Relaxed surfaces of GeO2 (Pbca)

Miller indices refer to the conventional cell with roughly a = 8.8 Å, b = 5.3 Å, c = 5.0 Å. A slab's termination, or an adsorbate's site, needn't be the most stable one. Unless it was free, the lattice is the bulk crystal's, which may come from another functional.

A (101) slab (24 Ge and 48 O atoms), relaxed in r2SCAN+rVV10:
72
Lattice="5.2843 0 0 0 10.0767 0 0 0 26.8838" pbc="T T F"
O 0.83 5.328 6.252
O 3.45 5.556 6.266
Ge 4.841 5.995 7.192
O 5.114 7.693 7.316
Ge 2.168 5.19 7.354
O 0.079 0.066 7.808
O 2.653 9.156 7.843
O 3.458 1.895 8.141
O 1.591 3.775 8.164
Ge 0.994 8.697 8.169
Ge 3.787 0.239 8.529
O 1.976 6.561 8.481
O 4.305 5.084 8.69
Ge 2.175 2.51 9.191
O 1.763 0.915 9.846
O 0.852 8.268 9.964
O 3.635 7.726 10.115
O 0.517 2.879 10.248
Ge 4.848 4.369 10.186
O 4.381 0.234 10.305
Ge 2.075 6.961 10.262
O 3.196 3.343 10.461
O 0.932 5.561 10.637
Ge 0.545 1.246 11.162
Ge 4.66 8.69 11.231
O 4.432 4.657 11.952
O 0.73 9.717 12.038
O 2.094 6.88 12.198
Ge 3.186 3.164 12.293
O 1.999 1.68 12.402
O 4.792 7.21 12.407
O 4.641 1.951 12.497
Ge 0.611 5.749 12.499
O 3.398 9.166 12.558
O 1.775 4.293 12.775
Ge 2.022 0.071 13.372
Ge 3.262 7.552 13.512
O 3.51 3.33 14.109
O 1.887 8.534 14.326
Ge 4.673 1.874 14.385
O 0.644 5.672 14.387
O 0.492 0.413 14.477
O 3.286 5.943 14.481
Ge 2.098 4.46 14.591
O 3.19 0.743 14.685
O 4.554 7.983 14.846
O 0.852 2.966 14.932
Ge 4.739 6.377 15.722
Ge 0.625 9.01 15.653
O 4.353 2.063 16.247
O 2.088 4.281 16.423
Ge 3.21 0.662 16.621
O 4.767 4.744 16.636
O 0.903 7.39 16.579
Ge 0.436 3.254 16.698
O 1.649 9.974 16.769
O 4.433 9.432 16.92
O 3.521 6.708 17.038
Ge 3.11 5.113 17.693
O 0.98 2.54 18.194
O 3.308 1.062 18.402
Ge 1.497 7.385 18.355
O 3.693 3.848 18.72
O 1.826 5.728 18.743
Ge 4.29 9.003 18.715
O 2.631 8.545 19.041
O 5.205 7.557 19.076
Ge 3.117 2.434 19.53
O 0.17 10.007 19.568
Ge 0.444 1.629 19.691
O 1.834 2.068 20.617
O 4.455 2.295 20.632

A (101) slab (24 Ge and 48 O atoms), relaxed in r2SCAN+rVV10:
72
Lattice="5.2843 0 0 0 10.0767 0 0 0 27.0933" pbc="T T F"
O 4.079 9.089 6.874
O 3.213 1.635 7.12
O 1.017 7.023 7.052
O 0.788 3.668 7.471
Ge 4.714 7.604 7.598
O 3.561 6.281 8.017
Ge 3.296 0.088 8.1
Ge 2.05 2.549 8.143
Ge 1.955 7.029 8.625
O 1.704 0.814 8.791
Ge 5.151 4.149 9.029
O 0.344 8.12 9.072
O 2.981 8.509 9.106
O 3.431 3.274 9.252
O 1.006 5.599 9.405
O 4.446 0.391 9.496
O 0.913 2.853 9.696
Ge 0.669 1.222 10.372
Ge 4.648 8.792 10.426
O 4.608 4.592 10.801
O 2.029 6.951 11.168
O 0.819 9.688 11.154
Ge 3.355 3.218 11.279
Ge 0.673 5.801 11.33
O 4.633 7.147 11.278
O 2.179 1.621 11.464
O 4.745 1.955 11.642
O 1.928 4.319 11.681
O 3.452 9.21 11.71
Ge 2.118 0.107 12.544
Ge 3.148 7.498 12.472
O 3.569 3.363 13.148
O 0.62 5.619 13.229
O 1.848 8.537 13.339
Ge 4.728 1.952 13.544
Ge 2.086 4.445 13.549
O 3.248 5.912 13.464
O 0.606 0.484 13.63
O 4.49 7.936 13.754
O 3.262 0.778 13.864
O 0.927 3.034 13.945
Ge 4.76 6.29 14.55
Ge 0.506 8.976 14.622
O 4.571 2.078 15.412
O 0.81 7.263 15.384
O 2.103 4.442 15.451
O 4.821 4.775 15.63
Ge 3.315 0.595 15.763
Ge 0.713 3.179 15.814
O 1.991 9.326 15.815
O 3.462 6.785 15.939
O 4.672 9.523 15.925
O 1.966 1.805 16.292
Ge 3.311 5.175 16.721
Ge 2.006 7.681 16.667
O 3.555 3.543 17.397
O 1.804 6.006 17.597
O 3.648 0.798 17.688
O 0.788 3.123 17.841
O 0.339 7.964 17.987
O 2.986 8.353 18.021
Ge 2.509 2.248 18.065
O 4.346 5.582 18.302
Ge 4.597 9.444 18.469
Ge 4.692 3.848 18.95
Ge 0.654 6.308 18.993
O 0.919 0.116 19.077
Ge 2.071 8.87 19.495
O 3.43 2.728 19.623
O 0.57 4.762 19.973
O 3.659 9.451 20.042
O 1.436 7.385 20.22

A (210) slab (32 Ge and 64 O atoms), relaxed in r2SCAN+rVV10:
96
Lattice="4.9721 0 0 0 13.73 0 0 0 26.3937" pbc="T T F"
O 2.815 2.516 6.96
O 0.841 6.012 7.033
O 4.643 9.381 6.96
O 1.645 12.877 7.033
O 4.117 0.03 7.564
O 3.341 6.895 7.564
Ge 4.222 1.883 7.81
O 0.209 3.563 7.765
Ge 4.417 5.312 7.833
Ge 3.236 8.748 7.81
O 2.277 10.428 7.765
Ge 3.041 12.177 7.833
O 2.768 4.722 8.41
O 4.69 11.587 8.41
O 0.88 1.398 8.484
Ge 1.876 3.022 8.474
Ge 1.821 6.398 8.533
O 1.606 8.263 8.484
Ge 0.61 9.887 8.474
Ge 0.665 13.263 8.533
O 3.344 2.145 9.339
O 4.114 9.01 9.339
O 0.212 5.838 9.403
O 2.274 12.703 9.403
O 2.687 6.599 10.285
O 4.771 13.465 10.285
O 1.57 3.335 10.359
O 0.916 10.2 10.359
Ge 4.303 5.994 11.048
Ge 3.155 12.86 11.048
Ge 3.084 2.521 11.11
O 4.052 4.142 11.067
Ge 4.374 9.386 11.11
O 3.406 11.007 11.067
O 2.271 0.827 11.272
O 0.215 7.692 11.272
O 4.745 1.952 11.799
O 2.713 8.817 11.799
Ge 0.641 0.267 11.936
Ge 1.845 7.132 11.936
Ge 0.621 3.653 11.979
O 0.872 5.495 11.974
Ge 1.865 10.518 11.979
O 1.614 12.36 11.974
O 3.354 6.295 12.612
O 4.104 13.16 12.612
O 2.236 3.059 12.704
O 0.25 9.924 12.704
O 4.722 3.806 13.69
O 2.736 10.671 13.69
O 0.868 0.57 13.782
O 1.618 7.435 13.782
O 3.358 1.37 14.419
Ge 3.107 3.212 14.414
O 4.1 8.235 14.419
Ge 4.351 10.077 14.414
Ge 3.127 6.598 14.458
Ge 4.331 13.463 14.458
O 2.259 4.913 14.595
O 0.227 11.778 14.595
O 4.757 6.038 15.121
O 2.701 12.903 15.121
Ge 1.817 0.871 15.346
O 1.566 2.723 15.327
Ge 0.598 4.344 15.283
Ge 0.669 7.736 15.346
O 0.92 9.588 15.327
Ge 1.888 11.209 15.283
O 4.056 3.53 16.035
O 3.402 10.395 16.035
O 0.201 0.266 16.108
O 2.285 7.131 16.108
O 2.699 1.027 16.991
O 4.76 7.892 16.991
O 0.858 4.72 17.054
O 1.628 11.585 17.054
Ge 4.307 0.467 17.861
Ge 4.362 3.843 17.92
O 3.366 5.467 17.91
Ge 3.152 7.332 17.861
Ge 3.096 10.708 17.92
O 4.092 12.332 17.91
O 0.282 2.143 17.984
O 2.204 9.008 17.984
Ge 1.931 1.553 18.561
O 2.695 3.302 18.629
Ge 1.736 4.982 18.584
Ge 0.555 8.418 18.561
O 4.763 10.167 18.629
Ge 0.75 11.847 18.584
O 1.631 6.835 18.83
O 0.855 13.7 18.83
O 3.327 0.853 19.36
O 0.329 4.349 19.433
O 4.131 7.718 19.36
O 2.157 11.214 19.433

A (211) slab (32 Ge and 64 O atoms), relaxed in r2SCAN+rVV10:
96
Lattice="7.2557 0 0 -0.4414 11.3696 0 0 0 25.0849" pbc="T T F"
O 0.182 2.446 6.88
O 6.414 0.028 7.039
O -0.089 5.318 7.277
O 4.287 1.606 7.538
Ge 6.494 3.726 7.556
O 4.789 4.066 7.628
O 6.865 8.426 7.57
O 1.251 10.864 7.671
Ge 0.556 0.909 7.779
O 4.301 7.244 7.86
O 2.455 4.551 8.141
Ge 5.184 0.3 8.289
Ge 3.457 3.022 8.28
Ge 0.862 9.346 8.439
Ge 3.17 6.133 8.54
O 1.955 1.848 8.698
O 1.593 6.921 8.693
Ge 5.553 8.212 8.778
O 4.668 9.889 8.753
Ge 0.371 5.651 8.976
O 6.665 0.921 9.301
O 6.964 3.924 9.326
O 6.217 6.605 9.637
O 2.277 9.28 9.658
O 3.966 0.296 9.868
O -0.158 9.231 9.905
O 3.607 2.961 10.099
O 3.546 5.934 10.305
Ge 2.559 1.399 10.45
O 4.722 8.255 10.49
Ge 3.946 9.961 10.489
O 0.966 5.228 10.801
O 0.955 11.342 10.829
Ge 7.014 0.884 11.141
O 1.033 2.304 11.107
Ge -0.106 3.744 11.199
Ge 5.16 6.527 11.155
Ge 1.165 9.478 11.156
O 5.91 2.362 11.318
O 5.426 10.747 11.435
O 5.493 4.699 11.48
O 1.471 7.667 11.664
Ge 4.349 3.243 11.822
Ge 2.347 6.011 11.769
O 2.829 9.871 11.983
O 3.444 1.647 12.1
O 2.846 4.268 12.37
O 3.925 6.683 12.55
O 6.297 6.993 12.535
O 0.12 9.408 12.715
O 7.219 0.66 12.985
O 0.137 3.806 13.102
Ge 0.618 7.665 13.316
Ge 5.872 10.433 13.263
O 1.495 6.009 13.421
O 4.729 8.977 13.605
O 4.796 2.929 13.65
O 4.312 11.315 13.767
Ge 3.649 1.423 13.943
Ge 1.801 4.199 13.929
Ge 5.062 7.149 13.929
Ge 3.072 9.933 13.885
O 2.374 0.002 13.978
O 2.011 2.334 14.255
O 2 8.448 14.284
Ge 0.848 0.908 14.635
Ge 6.276 3.715 14.596
O 5.5 5.421 14.595
O 6.676 7.742 14.78
O 6.614 10.715 14.986
O 6.697 2.01 15.217
O 3.124 4.445 15.18
O 0.688 4.396 15.427
O 4.004 7.071 15.448
O 3.998 1.385 15.783
O 3.258 9.752 15.759
Ge 2.594 8.025 16.109
O 5.553 3.787 16.332
Ge 4.669 5.465 16.307
O 1.452 0.459 16.387
O 1.372 6.756 16.392
Ge -0.205 7.544 16.545
Ge 2.104 4.33 16.645
Ge 5.479 2.006 16.796
Ge 6.765 10.654 16.805
O 0.511 9.126 16.944
O 5.92 6.432 17.225
Ge 2.851 1.398 17.306
O 1.714 2.812 17.414
O 6.376 0.7 17.547
O 3.357 5.251 17.515
O 5.432 9.61 17.457
Ge 3.728 9.95 17.529
O 3.055 8.358 17.808
O 4.249 2.279 18.046
O 2.784 11.23 18.205

A (310) slab (32 Ge and 64 O atoms), relaxed in r2SCAN+rVV10:
96
Lattice="4.9721 0 0 0 18.1145 0 0 0 25.8443" pbc="T T F"
O 4.615 17.45 7.016
O 2.133 0.28 7.564
O 0.869 14.005 7.637
Ge 3.161 16.947 7.896
O 3.358 15.016 8.009
O 2.824 10.555 8.23
Ge 0.672 17.882 8.426
Ge 4.438 13.504 8.554
O 0.229 11.741 8.823
O 1.609 16.4 8.844
O 1.646 7.272 8.932
Ge 1.858 14.619 9.054
Ge 4.237 10.114 9.186
O 2.799 12.991 9.234
O 4.121 8.244 9.297
O 4.086 17.359 9.386
O 4.638 3.819 9.533
Ge 1.889 11.332 9.62
Ge 3.04 6.749 9.857
O 0.886 9.751 9.957
O 0.248 14.244 10.024
O 0.845 0.663 10.125
O 2.265 5.008 10.117
Ge 0.668 7.931 10.335
Ge 3.221 3.393 10.496
O 4.687 6.266 10.526
O 3.341 1.554 10.633
O 3.354 10.651 10.638
O 2.742 15.15 10.777
Ge 0.598 4.614 10.918
Ge 4.347 18.065 11.034
O 1.593 3.03 11.27
O 2.263 7.547 11.301
O 1.597 12.008 11.424
O 0.233 16.444 11.503
Ge 4.339 14.731 11.628
Ge 1.827 1.219 11.659
O 2.699 17.653 11.786
O 4.104 3.939 11.939
O 4.748 8.451 12.031
O 4.075 12.922 11.968
Ge 1.887 15.979 12.234
Ge 3.101 11.346 12.322
O 0.206 0.81 12.502
O 0.912 14.41 12.607
O 0.911 5.278 12.702
O 2.266 9.717 12.777
Ge 3.141 8.025 12.91
Ge 0.655 12.594 12.934
O 4.752 10.902 13.067
O 3.397 15.34 13.142
O 3.398 6.209 13.238
O 2.692 1.694 13.342
Ge 0.615 9.273 13.522
Ge 4.373 4.64 13.61
O 2.262 12.168 13.813
O 1.589 7.697 13.877
O 1.618 16.68 13.906
O 0.213 2.966 14.058
Ge 4.313 1.285 14.186
Ge 1.853 5.888 14.216
O 2.719 4.175 14.342
O 4.083 8.611 14.42
O 4.749 13.071 14.543
O 4.079 17.589 14.574
Ge 1.861 2.554 14.811
Ge 3.084 16.004 14.926
O 0.256 5.469 15.067
O 0.855 0.951 15.211
O 0.868 9.968 15.207
O 2.201 14.353 15.318
Ge 0.735 17.225 15.348
Ge 3.154 12.688 15.509
O 3.331 1.842 15.719
O 4.751 15.611 15.727
O 2.734 6.374 15.82
O 3.372 10.867 15.887
Ge 0.554 13.869 15.987
Ge 4.375 9.287 16.224
O 2.152 16.8 16.312
O 1.6 3.259 16.459
O 1.635 12.374 16.547
O 0.313 7.628 16.61
Ge 1.751 10.504 16.659
Ge 4.344 6 16.79
O 4.132 13.346 16.912
O 4.095 4.218 17
O 2.715 8.877 17.021
Ge 1.952 7.115 17.291
Ge 3.158 2.737 17.419
O 0.338 10.064 17.614
O 0.872 5.603 17.835
Ge 0.675 3.672 17.948
O 3.355 6.613 18.208
O 4.619 2.224 18.28
O 2.129 3.169 18.829

A (100) slab (16 Ge and 32 O atoms), relaxed in r2SCAN+rVV10:
48
Lattice="4.9721 0 0 0 5.2843 0 0 0 31.1474" pbc="T T F"
O 2.851 3.421 6.937
O 0.365 4.506 6.937
Ge 4.31 3.426 7.945
Ge 1.824 4.501 7.945
O 1.625 0.8 9.002
O 4.111 1.842 9.002
O 0.9 3.419 9.044
O 3.386 4.507 9.044
Ge 3.103 0.632 10.125
Ge 0.617 2.01 10.125
O 4.748 0.611 11.034
O 2.262 2.031 11.034
O 4.735 3.232 11.348
O 2.249 4.694 11.348
Ge 3.113 3.231 12.254
Ge 0.627 4.695 12.254
O 1.58 3.446 13.292
O 4.066 4.481 13.292
O 0.86 0.809 13.473
O 3.346 1.833 13.473
Ge 4.304 0.581 14.514
Ge 1.818 2.061 14.514
O 2.672 0.611 15.433
O 0.186 2.032 15.433
O 2.672 3.253 15.715
O 0.186 4.674 15.715
Ge 4.304 3.223 16.634
Ge 1.818 4.703 16.634
O 0.86 3.451 17.675
O 3.346 4.475 17.675
O 1.58 0.804 17.855
O 4.066 1.838 17.855
Ge 3.113 0.589 18.893
Ge 0.627 2.053 18.893
O 4.735 0.59 19.8
O 2.249 2.052 19.8
O 4.748 3.253 20.113
O 2.262 4.673 20.113
Ge 3.103 3.274 21.022
Ge 0.617 4.653 21.022
O 0.9 0.777 22.104
O 3.386 1.865 22.104
O 1.625 3.443 22.145
O 4.111 4.484 22.145
Ge 4.31 0.783 23.202
Ge 1.824 1.859 23.202
O 2.851 0.779 24.21
O 0.365 1.864 24.21

A (210) slab (48 Ge and 96 O atoms), relaxed in r2SCAN+rVV10 with the first 48 atoms held:
144
Lattice="4.9721 0 0 0 13.73 0 0 0 33.1402" pbc="T T F"
O 4.766 3.814 13.697
O 2.692 10.679 13.697
O 0.884 0.564 13.785
O 1.602 7.43 13.785
O 3.37 1.351 14.438
Ge 3.134 3.198 14.379
Ge 3.134 6.585 14.435
O 4.088 8.216 14.438
Ge 4.325 10.063 14.379
Ge 4.325 13.45 14.435
O 2.28 4.905 14.601
O 0.206 11.77 14.601
O 4.766 6.028 15.166
O 2.692 12.893 15.166
O 1.602 2.717 15.329
Ge 0.648 4.348 15.332
O 0.884 9.582 15.329
Ge 1.839 11.213 15.332
Ge 1.839 0.869 15.388
Ge 0.648 7.734 15.388
O 4.088 3.503 15.982
O 3.37 10.368 15.982
O 0.206 0.253 16.07
O 2.28 7.118 16.07
O 2.692 1.017 17.07
O 4.766 7.882 17.07
O 0.884 4.632 17.159
O 1.602 11.497 17.159
Ge 4.325 0.401 17.753
Ge 4.325 3.788 17.808
O 3.37 5.419 17.811
Ge 3.134 7.266 17.753
Ge 3.134 10.653 17.808
O 4.088 12.284 17.811
O 0.206 2.107 17.974
O 2.28 8.972 17.974
O 2.692 3.231 18.539
O 4.766 10.096 18.539
Ge 1.839 1.55 18.706
O 1.602 6.784 18.703
Ge 0.648 8.415 18.706
O 0.884 13.649 18.703
Ge 1.839 4.937 18.761
Ge 0.648 11.802 18.761
O 3.37 0.706 19.355
O 0.206 4.321 19.444
O 4.088 7.571 19.355
O 2.28 11.186 19.444
O 2.815 2.526 6.957
O 0.844 6.02 7.031
O 4.643 9.392 6.957
O 1.642 12.885 7.031
O 4.117 0.038 7.561
O 3.341 6.903 7.561
Ge 4.224 1.892 7.802
O 0.21 3.571 7.762
Ge 4.419 5.32 7.827
Ge 3.234 8.757 7.802
O 2.276 10.436 7.762
Ge 3.04 12.185 7.827
O 2.77 4.73 8.41
O 4.688 11.595 8.41
O 0.881 1.406 8.48
Ge 1.877 3.031 8.473
Ge 1.822 6.407 8.534
O 1.605 8.271 8.48
Ge 0.609 9.896 8.473
Ge 0.664 13.272 8.534
O 3.348 2.151 9.333
O 4.111 9.016 9.333
O 0.212 5.845 9.398
O 2.274 12.71 9.398
O 2.685 6.608 10.287
O 4.773 13.473 10.287
O 1.575 3.338 10.362
O 0.911 10.203 10.362
Ge 4.301 5.998 11.04
Ge 3.157 12.863 11.04
Ge 3.095 2.524 11.101
O 4.059 4.145 11.065
Ge 4.363 9.389 11.101
O 3.399 11.01 11.065
O 2.28 0.832 11.269
O 0.206 7.697 11.269
O 4.752 1.957 11.803
O 2.706 8.822 11.803
Ge 0.653 0.277 11.947
Ge 1.834 7.142 11.947
Ge 0.628 3.662 11.988
O 0.875 5.503 11.965
Ge 1.858 10.527 11.988
O 1.611 12.368 11.965
O 3.353 6.292 12.608
O 4.105 13.157 12.608
O 2.256 3.059 12.698
O 0.23 9.924 12.698
O 2.716 5.076 20.442
O 4.742 11.941 20.442
O 1.619 1.843 20.532
O 0.867 8.708 20.532
Ge 3.139 0.993 21.194
O 4.097 2.632 21.175
Ge 4.344 4.473 21.152
Ge 4.32 7.858 21.194
O 3.361 9.497 21.175
Ge 3.114 11.338 21.152
O 0.22 6.178 21.337
O 2.266 13.043 21.337
O 4.766 0.438 21.871
O 2.692 7.303 21.871
Ge 1.877 5.611 22.039
Ge 0.609 12.477 22.039
Ge 0.671 2.137 22.101
O 0.913 3.99 22.075
Ge 1.815 9.002 22.101
O 1.573 10.855 22.075
O 3.397 4.797 22.779
O 4.061 11.662 22.779
O 2.287 1.527 22.853
O 0.199 8.392 22.853
O 4.76 2.291 23.742
O 2.698 9.156 23.742
O 1.625 5.984 23.808
O 0.861 12.849 23.808
Ge 3.15 1.728 24.606
Ge 4.308 8.593 24.606
O 2.202 3.405 24.73
Ge 3.095 5.104 24.667
O 4.091 6.729 24.66
O 0.284 10.27 24.73
Ge 4.363 11.97 24.667
O 3.367 13.594 24.66
Ge 0.553 2.815 25.313
Ge 0.748 6.244 25.338
Ge 1.933 9.68 25.313
Ge 1.738 13.109 25.338
O 4.762 4.564 25.378
O 2.696 11.429 25.378
O 1.631 1.232 25.579
O 0.855 8.097 25.579
O 4.128 2.115 26.109
O 3.331 8.98 26.109
O 2.157 5.609 26.183
O 0.329 12.474 26.183
